Relaxed structures: P6/mmm LaCu2(10-11) on Fm-3m LaS(100)

3 cells of LaCu2(10-11) on 4 of LaS(100), with [11-2-3] along [001]; the film is strained by +4.7% and −4.3% in the plane and −0.1% along its normal. The learned potential PET-MAD placed the film on the substrate, for up to three pairs of terminations. DFT then relaxed up to 6 Å on each side of the interface, with the rest of the substrate held and the rest of the film rigid, and the same atoms of each slab alone.

The interface (30 Cu, 31 La and 16 S atoms), relaxed in r2SCAN+rVV10:
77
Lattice="4.1477 4.1477 0 -8.2953 8.2953 0 0 0 35.84" pbc="T T F"
S -0.001 0.006 6.743
S -4.149 4.153 6.743
S -0.001 4.153 6.743
S -4.149 8.301 6.743
La -2.076 2.08 6.99
La 2.072 2.08 6.99
La -6.224 6.227 6.99
La -2.076 6.227 6.99
La 0 0.004 9.787
S -2.076 2.078 9.796
S 2.072 2.078 9.796
La -4.148 4.152 9.787
La 0 4.152 9.787
S -6.223 6.226 9.796
S -2.076 6.226 9.796
La -4.148 8.3 9.787
La -2.066 2.076 12.643
S -0.001 4.15 12.702
La -6.212 6.233 12.689
La -2.105 6.192 12.679
La -6.184 10.404 12.711
S -8.256 8.329 12.779
S -4.137 8.304 12.79
S -0.032 8.268 12.755
La -0.015 4.16 15.55
S 2.076 6.207 15.499
S -2.185 6.077 15.621
S -6.231 6.246 15.618
S 2.181 2.234 15.708
La -0.089 8.151 15.704
La 0.101 0.174 15.756
La -4.107 8.278 15.786
Cu -1.468 2.376 17.744
Cu -5.633 9.317 18.065
Cu -1.269 8.14 18.373
La -2.356 5.366 18.616
La -2.481 10.694 18.634
La 1.543 3.63 18.654
Cu 0.248 0.914 18.789
Cu 0.498 6.565 18.869
Cu -3.733 7.988 18.908
Cu -4.353 6.383 20.733
Cu -4.415 11.891 20.724
Cu -0.184 5.074 20.768
La -1.399 2.22 21.064
La -5.573 9.103 21.148
La -1.368 7.774 21.259
Cu 1.551 3.567 21.642
Cu -2.543 4.967 21.669
Cu -2.584 10.498 21.66
Cu 0.869 1.983 23.395
Cu -3.279 3.366 23.395
Cu -3.279 8.896 23.395
La -0.315 4.711 23.838
La -4.463 6.094 23.838
La -4.463 11.624 23.838
Cu -1.498 1.91 24.283
Cu -1.498 7.44 24.283
Cu -5.645 8.823 24.283
Cu 2.034 4.556 26.189
Cu -2.114 5.938 26.189
Cu -6.261 7.321 26.189
La 0.786 1.739 26.364
La 0.786 7.27 26.364
La -3.362 8.652 26.364
Cu -0.316 4.5 27.164
Cu -4.463 5.883 27.164
Cu -4.463 11.413 27.164
Cu -1.222 2.55 28.54
Cu -1.222 8.08 28.54
Cu -5.369 9.463 28.54
Cu 0.511 0.947 29.096
Cu 0.511 6.477 29.096
Cu -3.637 7.86 29.096
La 1.807 3.859 29.184
La -2.34 5.241 29.184
La -6.488 6.624 29.184

The strained slab of P6/mmm LaCu2(10-11) alone (30 Cu and 15 La atoms), relaxed in r2SCAN+rVV10:
45
Lattice="4.1477 4.1477 0 -8.2953 8.2953 0 0 0 24" pbc="T T F"
Cu -1.27 2.525 6.529
Cu -1.271 8.054 6.528
Cu -5.419 9.437 6.528
La 1.641 3.823 6.721
La -2.507 5.205 6.721
La -2.507 10.735 6.721
Cu 0.505 1.028 7.143
Cu 0.504 6.559 7.143
Cu -3.644 7.941 7.143
Cu -0.29 4.882 8.796
Cu -4.437 6.265 8.796
Cu -4.437 11.795 8.797
La -1.419 2.12 9.372
La -1.419 7.651 9.372
La -5.567 9.033 9.372
Cu 1.52 3.469 9.746
Cu -2.627 4.852 9.746
Cu -2.627 10.382 9.746
Cu 0.854 1.865 11.548
Cu 0.854 7.396 11.548
Cu -3.293 8.778 11.548
La -0.33 4.593 11.992
La -4.477 5.976 11.992
La -4.477 11.506 11.992
Cu -1.512 1.792 12.436
Cu -1.512 7.322 12.436
Cu -5.659 8.705 12.436
Cu 2.02 4.438 14.342
Cu -2.128 5.82 14.342
Cu -6.276 7.203 14.342
La 0.772 1.621 14.518
La 0.772 7.152 14.518
La -3.376 8.534 14.518
Cu -0.33 4.383 15.317
Cu -4.478 5.765 15.317
Cu -4.478 11.295 15.317
Cu -1.236 2.432 16.693
Cu -1.236 7.962 16.693
Cu -5.384 9.345 16.693
Cu 0.496 0.829 17.249
Cu 0.496 6.359 17.249
Cu -3.651 7.742 17.249
La 1.793 3.741 17.338
La -2.355 5.123 17.338
La -6.502 6.506 17.338
